Relaxed surfaces of TiBeC (P63/mmc)

Miller indices refer to the conventional cell with roughly a = 3.2 Å, c = 12.2 Å. A slab's termination, or an adsorbate's site, needn't be the most stable one. Unless it was free, the lattice is the bulk crystal's, which may come from another functional.

A (0001) slab (4 Be, 4 C and 4 Ti atoms), relaxed in r2SCAN with the first 6 atoms held:
12
Lattice="3.0551 0 0 -1.5275 2.6458 0 0 0 25.9265" pbc="T T F"
Ti 0 0 10.553
C 1.528 0.882 12.145
Be 0 1.764 12.171
Ti 0 0 13.756
Be 0 1.764 15.341
C 1.528 0.882 15.366
Ti 0 0 7.394
Be 1.528 0.882 8.93
C 0 1.764 8.931
Ti 0 0 17.012
C 0 1.764 18.298
Be 1.528 0.882 18.732
